Relaxed structures: I4/mcm Zr2Si(211) on Pnma PtSi(101)

2 cells of Zr2Si(211) on 3 of PtSi(101), with [11-3] along [1-1-1]; the film is strained by +1.6% and −3.0% in the plane and +0.3% along its normal. The learned potential PET-MAD placed the film on the substrate, for up to three pairs of terminations. DFT then relaxed up to 6 Å on each side of the interface, with the rest of the substrate held and the rest of the film rigid, and the same atoms of each slab alone.

The interface (36 Pt, 56 Si and 40 Zr atoms), relaxed in r2SCAN+rVV10:
132
Lattice="3.6061 8.1648 0 -10.8184 0 0 0 0 38.4" pbc="T T F"
Pt -8.12 4.354 7.45
Pt -4.514 4.354 7.45
Pt -0.908 4.354 7.45
Si -6.311 5.942 7.354
Si -2.705 5.942 7.354
Si 0.901 5.942 7.354
Pt -9.918 0.203 7.486
Pt -6.312 0.203 7.486
Pt -2.706 0.203 7.486
Si -6.313 2.577 8.015
Si -2.707 2.577 8.015
Si 0.899 2.577 8.015
Si -8.114 0.484 8.92
Si -4.508 0.484 8.92
Si -0.901 0.484 8.92
Si -8.106 5.231 9.594
Si -4.499 5.231 9.594
Si -0.893 5.231 9.594
Pt -8.121 2.79 9.849
Pt -4.515 2.79 9.849
Pt -0.909 2.79 9.849
Pt -6.302 6.804 9.877
Pt -2.695 6.804 9.877
Pt 0.911 6.804 9.877
Pt -8.108 0.395 11.372
Pt -4.502 0.395 11.372
Pt -0.896 0.395 11.372
Pt -6.316 4.449 11.432
Pt -2.71 4.449 11.432
Pt 0.896 4.449 11.432
Si -9.914 2.035 11.549
Si -6.308 2.035 11.549
Si -2.702 2.035 11.549
Si -6.311 6.823 12.252
Si -2.705 6.823 12.252
Si 0.901 6.823 12.252
Si -8.114 4.743 13.023
Si -4.508 4.743 13.023
Si -0.901 4.743 13.023
Si -8.104 1.355 13.697
Si -4.534 1.403 13.69
Si -0.87 1.388 13.675
Pt -0.908 7.152 13.829
Pt -6.31 3.027 13.947
Pt 0.921 3.02 13.873
Pt -2.71 3.076 13.87
Pt -4.503 7.089 13.864
Pt 2.714 7.127 13.854
Pt -2.677 0.734 15.303
Pt -6.371 0.593 15.447
Pt -0.859 4.814 15.38
Pt -9.825 0.543 15.482
Pt -8.122 4.725 15.454
Pt -4.498 4.77 15.518
Si 0.946 6.435 15.538
Si -2.705 6.362 15.72
Si -6.315 6.328 15.805
Si 0.931 2.932 16.235
Si -2.68 3.045 16.32
Si -6.368 2.971 16.394
Si -4.533 0.887 17.011
Si -0.827 1.027 17.087
Si -8.117 0.713 17.419
Si -0.675 5.821 17.666
Pt 0.993 7.616 17.668
Pt -0.815 3.349 17.772
Si 2.463 5.637 17.791
Pt -8.234 3.15 17.941
Pt -4.513 3.156 17.922
Pt -6.513 7.321 18.05
Pt -2.634 7.325 17.964
Si -4.494 5.562 18.12
Si -9.423 1.275 19.518
Si -4.018 1.271 19.487
Zr -6.831 5.003 19.896
Zr -1.753 4.994 19.902
Zr -1.361 1.661 20.012
Zr -6.731 1.751 19.989
Zr 0.992 6.943 20.17
Zr -4.421 7.131 20.235
Zr 1.079 3.865 20.436
Zr -4.309 3.886 20.646
Si -7.142 7.556 20.848
Si -1.754 7.582 20.78
Si 2.445 5.663 22.131
Si -2.995 5.727 22.18
Zr -9.403 1.288 22.289
Zr -3.98 1.268 22.277
Zr -6.88 3.339 22.633
Zr -1.488 3.345 22.633
Zr -5.685 6.186 22.819
Zr -0.281 6.162 22.792
Zr -6.784 0.133 23.119
Zr -1.386 0.107 23.129
Si -4.205 3.827 23.418
Si 1.207 3.832 23.352
Si -5.432 1.974 24.67
Si -0.023 1.974 24.67
Zr -8.259 5.709 24.916
Zr -2.85 5.709 24.916
Zr -5.757 7.797 25.251
Zr -0.348 7.797 25.251
Zr -8.152 2.453 25.383
Zr -2.742 2.453 25.383
Zr -5.65 4.541 25.718
Zr -0.241 4.541 25.718
Si -6.674 0.112 25.963
Si -1.264 0.112 25.963
Si -4.293 6.421 27.253
Si 1.116 6.421 27.253
Zr -5.332 1.996 27.526
Zr 0.077 1.996 27.526
Zr -8.214 4.093 27.869
Zr -2.805 4.093 27.869
Zr -7.01 6.913 27.984
Zr -1.601 6.913 27.984
Zr -8.122 0.847 28.282
Zr -2.713 0.847 28.282
Si -5.519 4.577 28.544
Si -0.11 4.577 28.544
Si -6.771 2.694 29.895
Si -1.361 2.694 29.895
Zr -4.166 6.466 30.059
Zr 1.243 6.466 30.059
Zr -5.279 0.413 30.419
Zr 0.13 0.413 30.419
Zr -4.054 3.206 30.499
Zr 1.356 3.206 30.499
Zr -6.928 5.282 30.775
Zr -1.519 5.282 30.775
Si -8.025 0.871 31.084
Si -2.616 0.871 31.084

The strained slab of I4/mcm Zr2Si(211) alone (20 Si and 40 Zr atoms), relaxed in r2SCAN+rVV10:
60
Lattice="3.6061 8.1648 0 -10.8184 0 0 0 0 25.6" pbc="T T F"
Si -9.352 1.262 7.005
Si -3.942 1.262 7.005
Zr -6.932 4.928 7.349
Zr -1.523 4.928 7.349
Zr -4.374 7.019 7.592
Zr 1.035 7.019 7.592
Zr -6.731 1.696 7.697
Zr -1.322 1.696 7.697
Zr -4.248 3.791 8.061
Zr 1.161 3.791 8.061
Si -7.067 7.569 8.213
Si -1.658 7.569 8.213
Si -2.916 5.68 9.587
Si 2.493 5.68 9.587
Zr -9.336 1.244 9.823
Zr -3.926 1.244 9.823
Zr -6.838 3.348 10.16
Zr -1.429 3.348 10.16
Zr -5.638 6.149 10.249
Zr -0.229 6.149 10.249
Zr -6.722 0.09 10.582
Zr -1.313 0.09 10.582
Si -4.147 3.825 10.869
Si 1.262 3.825 10.869
Si -5.377 1.963 12.153
Si 0.033 1.963 12.153
Zr -8.203 5.698 12.399
Zr -2.794 5.698 12.399
Zr -5.702 7.786 12.734
Zr -0.293 7.786 12.734
Zr -8.096 2.441 12.865
Zr -2.687 2.441 12.865
Zr -5.595 4.529 13.201
Zr -0.185 4.529 13.201
Si -6.618 0.1 13.446
Si -1.209 0.1 13.446
Si -4.238 6.41 14.736
Si 1.172 6.41 14.736
Zr -5.277 1.984 15.009
Zr 0.132 1.984 15.009
Zr -8.159 4.081 15.351
Zr -2.749 4.081 15.351
Zr -6.955 6.902 15.467
Zr -1.546 6.902 15.467
Zr -8.066 0.836 15.765
Zr -2.657 0.836 15.765
Si -5.464 4.565 16.026
Si -0.055 4.565 16.026
Si -6.715 2.683 17.378
Si -1.306 2.683 17.378
Zr -4.111 6.455 17.542
Zr 1.298 6.455 17.542
Zr -10.633 0.402 17.902
Zr -5.224 0.402 17.902
Zr -3.998 3.195 17.982
Zr 1.411 3.195 17.982
Zr -6.873 5.271 18.258
Zr -1.463 5.271 18.258
Si -7.97 0.859 18.567
Si -2.561 0.859 18.567
